Relaxed structures from a DFT study of atomic N adsorbed on bare Ni(111)

They can include metastable forms and reference structures, such as a clean host or a free molecule. Learned potentials proposed many of the starting structures, and made any amorphous part.

A slab (NNi64, net moment 37.9 μB), relaxed in rev-vdW-DF2 with the first 32 atoms held:
65
Lattice="9.8913 0 0 -4.9457 8.5661 0 0 0 23.2116" pbc="T T F"
Ni 0 1.428 5.046
Ni 2.472 1.428 5.046
Ni 4.946 1.428 5.046
Ni 7.419 1.428 5.046
Ni -1.236 3.57 5.046
Ni 1.236 3.57 5.046
Ni 3.709 3.57 5.046
Ni 6.182 3.57 5.046
Ni -2.473 5.711 5.046
Ni 0 5.711 5.046
Ni 2.473 5.711 5.046
Ni 4.946 5.711 5.046
Ni -3.709 7.853 5.046
Ni -1.236 7.853 5.046
Ni 1.236 7.853 5.046
Ni 3.709 7.853 5.046
Ni 1.236 0.714 7.065
Ni 3.709 0.714 7.065
Ni 6.182 0.714 7.065
Ni 8.655 0.714 7.065
Ni 0 2.855 7.065
Ni 2.472 2.855 7.065
Ni 4.946 2.855 7.065
Ni 7.419 2.855 7.065
Ni -1.236 4.997 7.065
Ni 1.236 4.997 7.065
Ni 3.709 4.997 7.065
Ni 6.182 4.997 7.065
Ni -2.473 7.138 7.065
Ni 0 7.138 7.065
Ni 2.473 7.138 7.065
Ni 4.946 7.138 7.065
Ni -1.229 2.137 9.073
Ni 1.242 2.137 9.071
Ni 3.714 2.134 9.073
Ni 6.191 2.133 9.075
Ni -2.461 4.279 9.073
Ni 0.007 4.288 9.088
Ni 2.476 4.278 9.073
Ni 4.954 4.279 9.076
Ni -3.701 6.424 9.073
Ni -1.228 6.422 9.083
Ni 1.242 6.42 9.082
Ni 3.714 6.424 9.073
Ni -4.94 8.563 9.072
Ni -2.458 8.558 9.091
Ni 0.006 8.559 9.082
Ni 2.472 8.557 9.088
Ni 0.008 1.422 11.072
Ni 2.475 1.427 11.068
Ni 7.434 1.427 11.069
Ni 4.953 1.474 11.062
Ni -1.228 3.556 11.07
Ni 1.25 3.557 11.069
Ni 3.719 3.563 11.071
Ni 6.193 3.562 11.074
Ni -2.509 5.68 11.062
Ni 2.529 5.678 11.063
Ni 4.956 5.704 11.071
Ni -3.709 7.849 11.068
Ni 3.727 7.846 11.069
Ni 0.007 5.666 11.186
Ni -1.255 7.863 11.19
Ni 1.278 7.867 11.186
N 0.018 7.128 12.146

A slab (NNi64, net moment 38.2 μB), relaxed in vdW-DF2 with the first 32 atoms held:
65
Lattice="10.2343 0 0 -5.1172 8.8632 0 0 0 24.0166" pbc="T T F"
Ni 0 1.478 5.221
Ni 2.558 1.478 5.221
Ni 5.118 1.478 5.221
Ni 7.676 1.478 5.221
Ni -1.279 3.693 5.221
Ni 1.279 3.693 5.221
Ni 3.837 3.693 5.221
Ni 6.397 3.693 5.221
Ni -2.558 5.909 5.221
Ni 0 5.909 5.221
Ni 2.558 5.909 5.221
Ni 5.118 5.909 5.221
Ni -3.837 8.125 5.221
Ni -1.279 8.125 5.221
Ni 1.279 8.125 5.221
Ni 3.837 8.125 5.221
Ni 1.279 0.738 7.31
Ni 3.837 0.738 7.31
Ni 6.397 0.738 7.31
Ni 8.955 0.738 7.31
Ni 0 2.954 7.31
Ni 2.558 2.954 7.31
Ni 5.118 2.954 7.31
Ni 7.676 2.954 7.31
Ni -1.279 5.17 7.31
Ni 1.279 5.17 7.31
Ni 3.837 5.17 7.31
Ni 6.397 5.17 7.31
Ni -2.558 7.386 7.31
Ni 0 7.386 7.31
Ni 2.558 7.386 7.31
Ni 5.118 7.386 7.31
Ni -1.273 2.212 9.388
Ni 1.284 2.211 9.386
Ni 3.841 2.207 9.387
Ni 6.405 2.207 9.388
Ni -2.546 4.428 9.387
Ni 0.007 4.441 9.408
Ni 2.56 4.427 9.387
Ni 5.124 4.428 9.39
Ni -3.829 6.648 9.387
Ni -1.27 6.647 9.395
Ni 1.284 6.644 9.393
Ni 3.842 6.649 9.387
Ni -5.112 8.86 9.387
Ni -2.543 8.854 9.409
Ni 0.005 8.855 9.393
Ni 2.554 8.853 9.408
Ni 5.124 1.535 11.445
Ni -2.606 5.872 11.445
Ni 2.624 5.871 11.445
Ni 0.008 1.472 11.457
Ni 2.557 1.481 11.455
Ni 7.692 1.48 11.456
Ni -1.273 3.677 11.457
Ni 1.295 3.678 11.455
Ni 3.847 3.687 11.457
Ni 6.406 3.687 11.46
Ni 5.127 5.902 11.457
Ni -3.843 8.123 11.455
Ni 3.859 8.119 11.455
Ni 0.009 5.84 11.593
Ni 1.343 8.15 11.593
Ni -1.326 8.151 11.594
N 0.011 7.379 12.487

A slab (NNi64, net moment 40.3 μB), relaxed in RPBE with the first 32 atoms held:
65
Lattice="10.0491 0 0 -5.0245 8.7028 0 0 0 23.5819" pbc="T T F"
Ni 0 1.451 5.126
Ni 2.512 1.451 5.126
Ni 5.025 1.451 5.126
Ni 7.537 1.451 5.126
Ni -1.256 3.627 5.126
Ni 1.256 3.627 5.126
Ni 3.768 3.627 5.126
Ni 6.281 3.627 5.126
Ni -2.512 5.802 5.126
Ni 0 5.802 5.126
Ni 2.512 5.802 5.126
Ni 5.025 5.802 5.126
Ni -3.768 7.978 5.126
Ni -1.256 7.978 5.126
Ni 1.256 7.978 5.126
Ni 3.768 7.978 5.126
Ni 1.256 0.725 7.178
Ni 3.768 0.725 7.178
Ni 6.281 0.725 7.178
Ni 8.793 0.725 7.178
Ni 0 2.901 7.178
Ni 2.512 2.901 7.178
Ni 5.025 2.901 7.178
Ni 7.537 2.901 7.178
Ni -1.256 5.076 7.178
Ni 1.256 5.076 7.178
Ni 3.768 5.076 7.178
Ni 6.281 5.076 7.178
Ni -2.512 7.252 7.178
Ni 0 7.252 7.178
Ni 2.512 7.252 7.178
Ni 5.025 7.252 7.178
Ni -1.249 2.171 9.217
Ni 1.262 2.171 9.215
Ni 3.772 2.167 9.216
Ni 6.29 2.167 9.217
Ni -2.5 4.347 9.215
Ni 2.515 4.346 9.216
Ni 5.033 4.347 9.218
Ni 0.008 4.357 9.232
Ni -3.759 6.527 9.216
Ni -1.247 6.525 9.224
Ni 1.262 6.522 9.223
Ni 3.774 6.527 9.216
Ni -5.019 8.7 9.216
Ni -2.497 8.694 9.234
Ni 0.006 8.695 9.223
Ni 2.511 8.693 9.232
Ni 0.01 1.444 11.242
Ni 2.517 1.448 11.239
Ni 7.552 1.448 11.239
Ni 5.033 1.499 11.233
Ni -1.246 3.613 11.24
Ni 1.272 3.614 11.24
Ni 3.78 3.619 11.241
Ni 6.293 3.618 11.243
Ni -2.55 5.769 11.233
Ni 2.574 5.766 11.234
Ni 5.037 5.794 11.241
Ni -3.765 7.974 11.239
Ni 3.787 7.97 11.24
Ni 0.011 5.769 11.365
Ni -1.266 7.983 11.367
Ni 1.29 7.983 11.365
N 0.016 7.242 12.333
